Relaxed structures: I41/amd Sn(100) on Cmce BaSiN2(010)

5 cells of Sn(100) on 2 of BaSiN2(010), with [010] along [100]; the film is strained by −4.1% and −4.9% in the plane and +2.9% along its normal. The learned potential PET-MAD placed the film on the substrate, for up to three pairs of terminations. DFT then relaxed up to 6 Å on each side of the interface, with the rest of the substrate held and the rest of the film rigid, and the same atoms of each slab alone.

The strained slab of I41/amd Sn(100) alone (Sn40), relaxed in r2SCAN+rVV10:
40
Lattice="5.5994 0 0 0 15.1482 0 0 0 22.4" pbc="T T F"
Sn 1.375 1.72 6.747
Sn 1.374 4.75 6.745
Sn 4.175 0.588 6.761
Sn 4.174 3.618 6.786
Sn 4.174 6.647 6.768
Sn 1.375 7.779 6.759
Sn 4.175 9.678 6.767
Sn 1.375 10.809 6.751
Sn 4.175 12.707 6.773
Sn 1.375 13.838 6.762
Sn 4.176 0.309 9.697
Sn 1.376 1.989 9.687
Sn 4.176 3.338 9.714
Sn 1.376 5.019 9.685
Sn 4.176 6.369 9.702
Sn 1.376 8.049 9.695
Sn 4.176 9.399 9.701
Sn 1.376 11.079 9.689
Sn 4.176 12.428 9.706
Sn 1.376 14.109 9.697
Sn 4.18 0.507 12.711
Sn 1.379 1.793 12.706
Sn 4.18 3.537 12.711
Sn 1.379 4.823 12.706
Sn 4.18 6.567 12.711
Sn 1.379 7.853 12.706
Sn 4.18 9.596 12.711
Sn 1.379 10.882 12.706
Sn 4.18 12.626 12.711
Sn 1.379 13.912 12.706
Sn 4.175 0.214 15.704
Sn 1.375 2.096 15.696
Sn 4.175 3.243 15.704
Sn 1.375 5.125 15.696
Sn 4.175 6.273 15.704
Sn 1.375 8.155 15.696
Sn 4.175 9.303 15.704
Sn 1.375 11.185 15.696
Sn 4.175 12.332 15.704
Sn 1.375 14.214 15.696
